Relaxed structures: I-42d CuInS2(101) on P42/mnm GeO2(110)

1 cell of CuInS2(101) on 2 of GeO2(110), with [010] along [001]; the film is strained by +4.6% and +0.4% in the plane and −2.8% along its normal. The learned potential PET-MAD placed the film on the substrate, for up to three pairs of terminations. DFT then relaxed up to 6 Å on each side of the interface, with the rest of the substrate held and the rest of the film rigid, and the same atoms of each slab alone.

The interface (10 Cu, 24 Ge, 10 In, 48 O and 20 S atoms), relaxed in r2SCAN+rVV10:
112
Lattice="-5.7505 0 0 -2.8753 -6.2219 0 0 0 56" pbc="T T F"
O -5.753 -6.219 6.879
O -2.878 -6.219 6.879
O -7.189 -4.265 7.978
O -4.313 -4.265 7.978
O -4.315 -1.963 7.968
O -1.44 -1.963 7.968
Ge -4.315 -0.002 7.954
Ge -1.44 -0.002 7.954
Ge -5.752 -3.113 8.264
Ge -2.877 -3.113 8.264
O -5.75 -0.005 9.32
O -2.875 -0.005 9.32
O -5.751 -3.111 10.061
O -2.876 -3.111 10.061
O -7.189 -4.999 11.245
O -4.313 -4.999 11.245
O -4.313 -1.225 11.25
O -1.438 -1.225 11.25
Ge -2.876 -0.001 11.192
Ge 0 -0.001 11.192
Ge -4.313 -3.112 11.3
Ge -1.438 -3.112 11.3
O -5.75 -3.111 12.457
O -2.875 -3.111 12.457
O -2.875 0 13.148
O 0 0 13.148
O -7.188 -4.321 14.358
O -4.313 -4.321 14.358
Ge -5.75 -3.111 14.358
Ge -2.875 -3.111 14.358
O -4.313 -1.901 14.358
O -1.438 -1.901 14.358
Ge -4.313 0 14.358
Ge -1.438 0 14.358
O -2.875 0 15.568
O 0 0 15.568
O -5.75 -3.111 16.259
O -2.875 -3.111 16.259
O -7.188 -5.012 17.469
O -4.313 -5.012 17.469
Ge -4.313 -3.111 17.469
Ge -1.438 -3.111 17.469
O -4.313 -1.21 17.469
O -1.438 -1.21 17.469
Ge -2.875 0 17.469
Ge 0 0 17.469
O -5.75 -3.111 18.679
O -2.875 -3.111 18.679
O -2.875 0 19.37
O 0 0 19.37
O -7.193 -4.328 20.586
O -4.308 -4.327 20.596
Ge -5.755 -3.111 20.595
Ge -2.871 -3.108 20.595
O -4.306 -1.903 20.574
O -1.444 -1.896 20.561
Ge -4.29 -0.005 20.561
Ge -1.461 -0.003 20.568
O -5.744 -0.034 21.735
O -2.885 -0.008 21.833
O -5.774 -3.085 22.465
O -2.858 -3.066 22.506
Ge -5.756 -0.02 23.509
O -4.259 -5.038 23.667
Ge -4.329 -3.089 23.662
O -7.259 -5.027 23.791
Ge -1.46 -3.113 23.845
O -4.342 -1.16 23.827
O -1.409 -1.196 23.816
Ge -5.748 -6.178 23.855
O -5.702 -3.202 24.863
O -2.982 -3.118 24.965
S -5.362 -6.015 26.208
In -4.315 -3.715 26.692
S -5.721 -1.868 27.482
In -4.218 -0.045 28.009
S -2.717 -4.265 28.587
Cu -1.341 -2.497 29.205
S -2.561 -0.626 29.789
Cu -4.103 -5.007 30.304
S -5.58 -3.266 30.798
In -4.173 -1.347 31.553
S -2.852 -5.695 32.134
In -7.048 -3.826 32.719
S -2.705 -1.902 33.486
Cu -1.309 -0.096 33.929
S -5.454 -4.47 34.529
Cu -4.184 -2.622 35.128
S -5.582 -0.815 35.571
In -7.048 -5.119 36.341
S -2.852 -3.245 36.921
In -1.297 -1.376 37.507
S -5.58 -5.674 38.273
Cu -4.184 -3.868 38.717
S -5.454 -2.02 39.316
Cu -4.184 -0.172 39.915
S -2.707 -4.587 40.358
In -1.298 -2.669 41.128
S -2.852 -0.795 41.709
In -4.173 -5.147 42.294
S -5.58 -3.224 43.061
Cu -4.184 -1.418 43.504
S -8.329 -5.792 44.103
Cu -7.046 -3.97 44.719
S -2.718 -2.183 45.125
In -1.289 -0.302 45.891
S -5.653 -4.601 46.466
In -4.057 -2.77 47.182
S -5.436 -0.722 47.778
Cu -7.341 -4.777 47.896
Cu -1.251 -1.987 48.532
S -2.749 -3.374 49.146

The strained slab of I-42d CuInS2(101) alone (10 Cu, 10 In and 20 S atoms), relaxed in r2SCAN+rVV10:
40
Lattice="-5.7505 0 0 -2.8753 -6.2219 0 0 0 38.4" pbc="T T F"
S -5.568 -5.736 7.653
In -4.57 -4.003 8.935
S -5.777 -1.911 8.856
In -4.183 -0.149 9.463
S -2.608 -4.361 10.342
Cu -1.239 -2.499 10.723
S -2.6 -0.728 11.35
Cu -4.179 -5.115 11.896
S -5.577 -3.309 12.395
In -4.173 -1.4 13.154
S -2.852 -5.748 13.734
In -7.048 -3.878 14.319
S -2.705 -1.955 15.086
Cu -1.309 -0.148 15.53
S -5.454 -4.522 16.129
Cu -4.184 -2.675 16.728
S -5.582 -0.867 17.171
In -7.048 -5.171 17.941
S -2.852 -3.298 18.522
In -1.297 -1.428 19.107
S -5.58 -5.727 19.874
Cu -4.184 -3.92 20.317
S -5.454 -2.072 20.916
Cu -4.184 -0.225 21.516
S -2.707 -4.639 21.959
In -1.298 -2.721 22.729
S -2.852 -0.848 23.309
In -4.173 -5.2 23.894
S -5.58 -3.277 24.661
Cu -4.184 -1.47 25.105
S -8.329 -5.844 25.704
Cu -7.046 -4.023 26.32
S -2.718 -2.236 26.726
In -1.289 -0.355 27.492
S -5.653 -4.653 28.066
In -4.057 -2.822 28.782
S -5.436 -0.775 29.378
Cu -7.341 -4.829 29.496
Cu -1.251 -2.04 30.132
S -2.749 -3.427 30.747

The interface (10 Cu, 24 Ge, 10 In, 48 O and 20 S atoms), relaxed in r2SCAN+rVV10:
112
Lattice="-5.7505 0 0 -2.8753 -6.2219 0 0 0 56" pbc="T T F"
O -5.753 -6.219 6.887
O -2.878 -6.219 6.887
O -7.189 -4.265 7.985
O -4.313 -4.265 7.985
O -4.315 -1.963 7.976
O -1.44 -1.963 7.976
Ge -4.315 -0.002 7.962
Ge -1.44 -0.002 7.962
Ge -5.752 -3.113 8.272
Ge -2.877 -3.113 8.272
O -5.75 -0.005 9.327
O -2.875 -0.005 9.327
O -5.751 -3.111 10.069
O -2.876 -3.111 10.069
Ge -2.876 -0.001 11.199
Ge 0 -0.001 11.199
O -7.189 -4.999 11.253
O -4.313 -4.999 11.253
Ge -4.313 -3.112 11.308
Ge -1.438 -3.112 11.308
O -4.313 -1.225 11.257
O -1.438 -1.225 11.257
O -5.75 -3.111 12.465
O -2.875 -3.111 12.465
O -2.875 0 13.155
O 0 0 13.155
O -7.188 -4.321 14.366
O -4.313 -4.321 14.366
Ge -5.75 -3.111 14.366
Ge -2.875 -3.111 14.366
O -4.313 -1.901 14.366
O -1.438 -1.901 14.366
Ge -4.313 0 14.366
Ge -1.438 0 14.366
O -2.875 0 15.576
O 0 0 15.576
O -5.75 -3.111 16.266
O -2.875 -3.111 16.266
O -7.188 -5.012 17.477
O -4.313 -5.012 17.477
Ge -4.313 -3.111 17.477
Ge -1.438 -3.111 17.477
O -4.313 -1.21 17.477
O -1.438 -1.21 17.477
Ge -2.875 0 17.477
Ge 0 0 17.477
O -5.75 -3.111 18.687
O -2.875 -3.111 18.687
O -2.875 0 19.377
O 0 0 19.377
Ge -4.331 -6.221 20.572
O -7.19 -4.324 20.593
O -4.309 -4.331 20.589
Ge -5.749 -3.112 20.617
Ge -2.874 -3.106 20.615
O -4.31 -1.896 20.578
O -1.438 -1.889 20.586
Ge -4.295 0 20.556
O -5.732 -0.009 21.745
O -5.771 -6.221 21.83
O -5.756 -3.114 22.495
O -2.884 -3.088 22.509
Ge -5.743 0 23.52
O -4.272 -5.022 23.666
O -1.413 -1.184 23.682
Ge -5.73 -6.205 23.778
O -7.223 -5.043 23.826
Ge -4.346 -3.1 23.798
Ge -1.479 -3.124 23.785
O -4.337 -1.17 23.856
O -5.815 -3.088 24.92
O -2.923 -3.144 24.965
S -4.931 -6.061 26.203
Cu -6.352 -1.465 26.355
Cu -3.565 -4.209 26.732
S -4.779 -2.386 27.574
In -3.523 -0.334 28.14
S -2.255 -4.697 28.561
In -6.477 -2.846 29.322
S -2.068 -0.889 30.082
Cu -3.496 -5.316 30.441
S -4.833 -3.525 31.086
Cu -3.564 -1.678 31.685
S -7.837 -6.092 32.128
In -6.428 -4.174 32.899
S -2.231 -2.3 33.479
In -0.677 -0.431 34.064
S -4.96 -4.729 34.831
Cu -3.563 -2.923 35.275
S -4.833 -1.075 35.874
Cu -6.439 -5.449 36.473
S -2.086 -3.642 36.916
In -6.428 -1.724 37.686
S -5.106 -6.072 38.266
In -3.552 -4.203 38.852
S -4.96 -2.28 39.618
Cu -3.563 -0.473 40.062
S -7.708 -4.847 40.661
Cu -6.439 -2.999 41.26
S -2.086 -1.192 41.703
In -3.552 -5.496 42.474
S -5.106 -3.622 43.054
In -3.552 -1.753 43.639
S -7.83 -6.063 44.396
Cu -6.432 -4.259 44.894
S -1.977 -2.423 45.44
Cu -0.612 -0.654 46.067
S -4.862 -5.012 46.45
In -3.562 -3 47.33
In -6.821 -5.367 47.858
S -5.155 -1.237 47.939
S -2.072 -3.637 49.138

The strained slab of I-42d CuInS2(101) alone (10 Cu, 10 In and 20 S atoms), relaxed in r2SCAN+rVV10:
40
Lattice="-5.7505 0 0 -2.8753 -6.2219 0 0 0 38.4" pbc="T T F"
S -5.021 -5.943 7.647
Cu -0.636 -1.107 8.226
Cu -3.863 -4.548 8.907
S -4.846 -2.386 9.003
In -3.449 -0.357 9.614
S -7.926 -4.749 10.32
In -6.433 -2.821 10.91
S -2.118 -0.938 11.668
Cu -3.562 -5.378 12.073
S -4.847 -3.546 12.697
Cu -3.578 -1.698 13.296
S -7.851 -6.113 13.739
In -6.441 -4.195 14.509
S -2.245 -2.321 15.089
In -0.691 -0.452 15.675
S -4.973 -4.75 16.441
Cu -3.577 -2.944 16.885
S -4.847 -1.096 17.484
Cu -6.453 -5.47 18.084
S -2.1 -3.663 18.526
In -6.441 -1.745 19.297
S -5.12 -6.093 19.877
In -3.566 -4.224 20.462
S -4.973 -2.3 21.229
Cu -3.577 -0.494 21.673
S -7.722 -4.868 22.272
Cu -6.453 -3.02 22.871
S -2.1 -1.213 23.314
In -3.566 -5.517 24.084
S -5.12 -3.643 24.664
In -3.566 -1.774 25.25
S -7.844 -6.084 26.006
Cu -6.446 -4.28 26.505
S -1.991 -2.444 27.05
Cu -0.626 -0.675 27.678
S -4.875 -5.033 28.061
In -3.576 -3.021 28.94
In -6.835 -5.388 29.469
S -5.169 -1.258 29.55
S -2.086 -3.658 30.749
